Relaxed structures from a DFT study of gaseous SnHCl; name: chlorohydridotin

They can include metastable forms and fragments. An ion may have rearranged or come apart. Learned potentials proposed many of the starting structures.

The cation of SnHCl (1 Cl, 1 H and 1 Sn atoms, charge +1, doublet), relaxed in ωB97X-D3(BJ):
3
pbc="F F F"
Sn 1.095 1.522 0.513
H -1.146 -0.768 -0.017
Cl 0.051 -0.754 -0.497

The anion of SnHCl (1 Cl, 1 H and 1 Sn atoms, charge -1, doublet), relaxed in ωB97X-D3(BJ):
3
pbc="F F F"
Sn 0.221 0.855 0.483
H -1.363 0.022 0.6
Cl 1.143 -0.877 -1.083
